Relaxed structures: P6/mmm NdGa2(0001) on Fddd TiSi2(010)

4 cells of NdGa2(0001) on 3 of TiSi2(010), with [2-1-10] along [30-1]; the film is strained by +0.5% and −2.2% in the plane and +1.2% along its normal. The learned potential PET-MAD placed the film on the substrate, for up to three pairs of terminations. DFT then relaxed up to 6 Å on each side of the interface, with the rest of the substrate held and the rest of the film rigid, and the same atoms of each slab alone.

The interface (24 Ga, 12 Nd, 36 Si and 18 Ti atoms), relaxed in r2SCAN+rVV10:
90
Lattice="7.1659 4.2541 0 -7.1659 4.2541 0 0 0 38.4" pbc="T T F"
Si -1.204 2.115 7.116
Si -3.593 6.37 7.116
Si 1.184 6.37 7.116
Ti -7.161 4.252 7.65
Ti -2.383 4.252 7.65
Ti 2.394 4.252 7.65
Si -3.583 2.13 8.392
Si 1.194 2.13 8.392
Si -1.194 6.384 8.392
Si -4.775 4.255 8.796
Si 0.002 4.255 8.796
Si 4.779 4.255 8.796
Ti -1.197 2.128 9.723
Ti 3.581 2.128 9.723
Ti 1.192 6.383 9.723
Si -0.001 0.001 10.406
Si -2.389 4.255 10.406
Si 2.388 4.255 10.406
Si 1.191 2.126 10.963
Si -1.198 6.38 10.963
Si 3.579 6.38 10.963
Ti -4.777 4.255 11.697
Ti 0 4.255 11.697
Ti 4.777 4.255 11.697
Si -1.194 2.127 12.421
Si 3.583 2.127 12.421
Si 1.194 6.381 12.421
Si 0 0 13.043
Si -2.389 4.254 13.043
Si 2.389 4.254 13.043
Ti -3.59 2.133 13.821
Ti 1.197 2.12 13.765
Ti -1.206 6.391 13.815
Si 0.008 4.247 14.388
Si -4.78 4.262 14.507
Si 4.759 4.261 14.549
Si -1.196 2.128 15.025
Si 3.586 2.148 15.081
Si 1.194 6.395 15.1
Ti -2.387 4.256 15.809
Ti 7.135 4.257 15.848
Ti 2.39 4.267 15.931
Si 1.275 2.019 16.451
Si -3.589 2.144 16.682
Si -0.083 4.37 16.791
Si -1.241 6.435 16.842
Si -4.717 4.24 17.246
Si 4.769 4.294 17.345
Ti -1.121 2.197 17.657
Ti 3.548 2.15 17.783
Ti 1.17 6.358 17.822
Si 0.238 0.165 18.439
Si 1.335 3.477 18.433
Si -2.214 4.413 18.459
Nd 3.148 4.826 20.202
Nd -4.442 4.709 20.443
Nd -0.885 6.793 20.399
Nd -0.667 2.659 20.586
Ga 4.015 2.635 22.484
Ga 1.629 6.846 22.458
Ga 0.455 0.474 22.639
Ga -3.135 2.62 22.591
Ga 0.468 4.749 22.582
Ga 5.218 4.745 22.62
Ga -1.959 4.752 22.612
Ga 1.642 2.626 22.663
Nd 2.837 4.753 24.74
Nd -0.744 6.88 24.74
Nd -0.751 2.623 24.765
Nd -4.324 4.748 24.757
Ga 0.454 0.497 26.882
Ga -3.129 2.624 26.882
Ga 1.634 2.626 26.88
Ga 4.037 2.624 26.882
Ga -1.948 4.753 26.88
Ga 0.454 4.751 26.882
Ga 5.217 4.753 26.88
Ga 1.634 6.88 26.88
Nd -0.741 2.624 29.122
Nd -4.323 4.751 29.122
Nd 2.842 4.751 29.122
Nd -0.741 6.878 29.122
Ga 0.459 0.487 31.116
Ga -3.123 2.614 31.116
Ga 1.632 2.614 31.119
Ga 4.042 2.614 31.116
Ga -1.951 4.741 31.119
Ga 0.459 4.742 31.116
Ga 5.215 4.741 31.119
Ga 1.632 6.868 31.119

The strained slab of P6/mmm NdGa2(0001) alone (24 Ga and 12 Nd atoms), relaxed in r2SCAN+rVV10:
36
Lattice="7.1659 4.2541 0 -7.1659 4.2541 0 0 0 24" pbc="T T F"
Nd -0.762 2.721 6.753
Nd -4.347 4.849 6.753
Nd 2.82 4.847 6.753
Nd -0.763 6.976 6.753
Ga 0.441 0.594 8.826
Ga -3.142 2.721 8.825
Ga 1.616 2.721 8.827
Ga 4.024 2.721 8.826
Ga -1.967 4.848 8.825
Ga 0.441 4.848 8.825
Ga 5.199 4.848 8.826
Ga 1.616 6.975 8.825
Nd -0.763 2.721 11.033
Nd -4.346 4.848 11.033
Nd 2.82 4.848 11.033
Nd -0.763 6.975 11.033
Ga 0.438 0.593 13.162
Ga -3.145 2.72 13.162
Ga 1.618 2.722 13.159
Ga 4.021 2.72 13.162
Ga -1.965 4.849 13.159
Ga 0.438 4.847 13.162
Ga 5.201 4.849 13.159
Ga 1.618 6.976 13.159
Nd -0.757 2.72 15.401
Nd -4.34 4.847 15.401
Nd 2.826 4.847 15.401
Nd -0.757 6.974 15.401
Ga 0.443 0.584 17.396
Ga -3.14 2.711 17.396
Ga 1.616 2.71 17.399
Ga 4.026 2.711 17.396
Ga -1.967 4.837 17.399
Ga 0.443 4.838 17.396
Ga 5.198 4.837 17.399
Ga 1.616 6.964 17.399

The interface (24 Ga, 12 Nd, 36 Si and 18 Ti atoms), relaxed in r2SCAN+rVV10:
90
Lattice="7.1659 4.2541 0 -7.1659 4.2541 0 0 0 38.4" pbc="T T F"
Si -1.204 2.115 7.169
Si -3.593 6.37 7.169
Si 1.184 6.37 7.169
Ti -7.161 4.252 7.703
Ti -2.383 4.252 7.703
Ti 2.394 4.252 7.703
Si -3.583 2.13 8.445
Si 1.194 2.13 8.445
Si -1.194 6.384 8.445
Si -4.775 4.255 8.848
Si 0.002 4.255 8.848
Si 4.779 4.255 8.848
Ti -1.197 2.128 9.776
Ti 3.581 2.128 9.776
Ti 1.192 6.383 9.776
Si -0.001 0.001 10.459
Si -2.389 4.255 10.459
Si 2.388 4.255 10.459
Si 1.191 2.126 11.016
Si -1.198 6.38 11.016
Si 3.579 6.38 11.016
Ti -4.777 4.255 11.749
Ti 0 4.255 11.749
Ti 4.777 4.255 11.749
Si -1.194 2.127 12.474
Si 3.583 2.127 12.474
Si 1.194 6.381 12.474
Si 0 0 13.095
Si -2.389 4.254 13.095
Si 2.389 4.254 13.095
Ti -3.578 2.127 13.84
Ti 1.19 2.132 13.849
Ti -1.2 6.385 13.865
Si -4.776 4.264 14.492
Si 0.008 4.259 14.54
Si 4.773 4.26 14.567
Si 3.577 2.145 15.138
Si 1.209 6.374 15.107
Si -1.186 2.119 15.168
Ti -2.381 4.264 15.812
Ti 2.389 4.252 15.944
Ti -0.01 8.488 15.884
Si -3.524 2.113 16.619
Si 1.173 2.129 16.676
Si -1.209 6.383 16.671
Si -4.712 4.221 16.983
Si 4.794 4.242 17.219
Si -0.049 4.252 17.153
Ti 1.25 6.362 17.814
Ti -3.619 6.347 17.915
Ti -1.163 2.075 17.996
Si -2.465 4.146 18.32
Si -6.596 4.482 18.388
Si 2.356 4.246 18.58
Ga -0.256 4.967 19.808
Ga 4.589 4.809 19.945
Ga -3.783 2.7 19.966
Ga 0.883 2.848 20.328
Ga 0.907 7.124 20.355
Ga -2.711 5.052 20.471
Ga -0.281 0.758 20.612
Ga 3.288 2.873 20.609
Nd -1.479 2.921 22.333
Nd 2.119 5.045 22.362
Nd -1.431 7.105 22.444
Nd -5.032 4.961 22.454
Ga -0.254 0.745 24.541
Ga -3.836 2.872 24.541
Ga 0.927 2.874 24.538
Ga 3.329 2.872 24.541
Ga -2.656 5.001 24.538
Ga -0.254 4.999 24.541
Ga 4.51 5.001 24.538
Ga 0.927 7.128 24.538
Nd -1.449 2.874 26.775
Nd -5.032 5.001 26.775
Nd 2.134 5.001 26.775
Nd -1.449 7.128 26.775
Ga -0.25 0.744 29.139
Ga -3.833 2.871 29.139
Ga 0.927 2.871 29.1
Ga 3.333 2.871 29.139
Ga -2.656 4.998 29.1
Ga -0.25 4.998 29.139
Ga 4.51 4.998 29.1
Ga 0.927 7.125 29.1
Nd -1.453 2.875 31.119
Nd -5.036 5.002 31.119
Nd 2.13 5.002 31.119
Nd -1.453 7.129 31.119

The strained slab of P6/mmm NdGa2(0001) alone (24 Ga and 12 Nd atoms), relaxed in r2SCAN+rVV10:
36
Lattice="7.1659 4.2541 0 -7.1659 4.2541 0 0 0 24" pbc="T T F"
Ga -0.276 0.773 6.717
Ga -3.859 2.9 6.717
Ga 0.922 2.9 6.717
Ga 3.307 2.9 6.717
Ga -2.661 5.027 6.717
Ga -0.276 5.027 6.717
Ga 4.505 5.027 6.717
Ga 0.922 7.154 6.717
Nd -1.469 2.9 8.617
Nd -5.051 5.027 8.617
Nd 2.115 5.027 8.617
Nd -1.469 7.154 8.617
Ga -0.268 0.772 10.825
Ga -3.851 2.9 10.825
Ga 0.912 2.901 10.822
Ga 3.315 2.9 10.825
Ga -2.671 5.028 10.822
Ga -0.268 5.027 10.825
Ga 4.495 5.028 10.822
Ga 0.912 7.155 10.822
Nd -1.463 2.902 13.059
Nd -5.046 5.029 13.059
Nd 2.119 5.029 13.059
Nd -1.463 7.156 13.059
Ga -0.265 0.771 15.423
Ga -3.848 2.898 15.423
Ga 0.912 2.898 15.384
Ga 3.318 2.898 15.423
Ga -2.671 5.025 15.384
Ga -0.265 5.025 15.423
Ga 4.495 5.025 15.384
Ga 0.912 7.152 15.384
Nd -1.468 2.903 17.403
Nd -5.051 5.03 17.403
Nd 2.115 5.03 17.403
Nd -1.468 7.157 17.403
